Relaxed crystal structures

Er3Ru2Ge3 (Cmcm), relaxed in r2SCAN:
{"group": "Cmcm", "cell": {"a": 4.221, "b": 10.698, "c": 13.786}, "sites": [["Er", "4c", 0, 0.1472, 0.25], ["Er", "8f", 0, 0.4211, 0.1125], ["Ru", "8f", 0, 0.2869, 0.5824], ["Ge", "4c", 0, 0.8372, 0.25], ["Ge", "8f", 0, 0.1157, 0.0407]]}

Er3Rh2Ge3 (Cmcm), relaxed in r2SCAN:
{"group": "Cmcm", "cell": {"a": 4.248, "b": 10.387, "c": 14.067}, "sites": [["Er", "4c", 0, 0.1443, 0.25], ["Er", "8f", 0, 0.4163, 0.1101], ["Rh", "8f", 0, 0.2964, 0.5986], ["Ge", "4c", 0, 0.8455, 0.25], ["Ge", "8f", 0, 0.1183, 0.0372]]}

Hf3Ni2Ge3 (Cmcm), relaxed in r2SCAN:
{"group": "Cmcm", "cell": {"a": 3.898, "b": 9.897, "c": 13.169}, "sites": [["Hf", "4c", 0, 0.1366, 0.25], ["Hf", "8f", 0, 0.427, 0.1172], ["Ni", "8f", 0, 0.2811, 0.5953], ["Ge", "4c", 0, 0.8468, 0.25], ["Ge", "8f", 0, 0.1174, 0.041]]}

Er3Ru2Ge2Si (Cmcm), relaxed in r2SCAN:
{"group": "Cmcm", "cell": {"a": 4.218, "b": 10.684, "c": 13.68}, "sites": [["Er", "4c", 0, 0.1441, 0.25], ["Er", "8f", 0, 0.4194, 0.1144], ["Ru", "8f", 0, 0.2852, 0.5846], ["Si", "4c", 0, 0.8283, 0.25], ["Ge", "8f", 0, 0.1157, 0.0402]]}

Er3Rh2Ge2Si (Cmcm), relaxed in r2SCAN:
{"group": "Cmcm", "cell": {"a": 4.25, "b": 10.331, "c": 14.002}, "sites": [["Er", "4c", 0, 0.1406, 0.25], ["Er", "8f", 0, 0.4152, 0.1116], ["Rh", "8f", 0, 0.2948, 0.6015], ["Si", "4c", 0, 0.8376, 0.25], ["Ge", "8f", 0, 0.119, 0.0367]]}

Er3Ru2GaGe2 (Cmcm), relaxed in r2SCAN:
{"group": "Cmcm", "cell": {"a": 4.257, "b": 10.617, "c": 13.946}, "sites": [["Er", "4c", 0, 0.1405, 0.25], ["Er", "8f", 0, 0.4173, 0.1112], ["Ru", "8f", 0, 0.2851, 0.5808], ["Ga", "4c", 0, 0.8296, 0.25], ["Ge", "8f", 0, 0.1165, 0.0431]]}

Er3Co2Ge3 (Cmcm), relaxed in r2SCAN:
{"group": "Cmcm", "cell": {"a": 4.153, "b": 10.318, "c": 13.75}, "sites": [["Er", "4c", 0, 0.1377, 0.25], ["Er", "8f", 0, 0.4161, 0.11], ["Co", "8f", 0, 0.2897, 0.5867], ["Ge", "4c", 0, 0.8352, 0.25], ["Ge", "8f", 0, 0.1195, 0.0414]]}

Sc3Ru2GaGe2 (Cmcm), relaxed in r2SCAN:
{"group": "Cmcm", "cell": {"a": 4.17, "b": 10.24, "c": 13.409}, "sites": [["Sc", "4c", 0, 0.1477, 0.25], ["Sc", "8f", 0, 0.4183, 0.1109], ["Ru", "8f", 0, 0.2844, 0.5819], ["Ga", "4c", 0, 0.837, 0.25], ["Ge", "8f", 0, 0.1112, 0.0457]]}

Sm3Ru2GaGe2 (Cmcm), relaxed in r2SCAN:
{"group": "Cmcm", "cell": {"a": 4.305, "b": 11.014, "c": 14.349}, "sites": [["Sm", "4c", 0, 0.1354, 0.25], ["Sm", "8f", 0, 0.4164, 0.1111], ["Ru", "8f", 0, 0.2824, 0.5798], ["Ga", "4c", 0, 0.8219, 0.25], ["Ge", "8f", 0, 0.1227, 0.0431]]}

DyTm2Ru2GaGe2 (Cmcm), relaxed in r2SCAN:
{"group": "Cmcm", "cell": {"a": 4.259, "b": 10.576, "c": 13.985}, "sites": [["Dy", "4c", 0, 0.1372, 0.25], ["Tm", "8f", 0, 0.4155, 0.1104], ["Ru", "8f", 0, 0.2853, 0.5805], ["Ga", "4c", 0, 0.829, 0.25], ["Ge", "8f", 0, 0.1156, 0.0425]]}

Lu3Ru2Ge3 (Cmcm), relaxed in r2SCAN:
{"group": "Cmcm", "cell": {"a": 4.2, "b": 10.58, "c": 13.64}, "sites": [["Lu", "4c", 0, 0.1482, 0.25], ["Lu", "8f", 0, 0.4224, 0.113], ["Ru", "8f", 0, 0.2873, 0.583], ["Ge", "4c", 0, 0.8399, 0.25], ["Ge", "8f", 0, 0.1143, 0.0408]]}

Er3Ru2GaGe2 (Cmc21), relaxed in r2SCAN:
{"group": "Cmc2_1", "cell": {"a": 4.203, "b": 10.668, "c": 13.939}, "sites": [["Er", "4a", 0, 0.143, 0.25], ["Er", "4a", 0, 0.4152, 0.1121], ["Er", "4a", 0, 0.4193, 0.3886], ["Ru", "4a", 0, 0.2829, 0.5858], ["Ru", "4a", 0, 0.2867, 0.9142], ["Ge", "4a", 0, 0.8348, 0.2514], ["Ga", "4a", 0, 0.115, 0.0408], ["Ge", "4a", 0, 0.1163, 0.459]]}

Er3Ru2GaGe2 (C2/m), relaxed in r2SCAN:
{"group": "C2/m", "cell": {"a": 10.62, "b": 4.215, "c": 13.958, "beta": 89.8}, "sites": [["Er", "4i", 0.1436, 0, 0.2492], ["Er", "4i", 0.4157, 0, 0.1122], ["Er", "4i", 0.4203, 0, 0.3886], ["Ru", "4i", 0.2856, 0, 0.5811], ["Ru", "4i", 0.2852, 0, 0.9086], ["Ge", "4i", 0.8367, 0, 0.2545], ["Ga", "4i", 0.1169, 0, 0.0391], ["Ge", "4i", 0.116, 0, 0.4577]]}
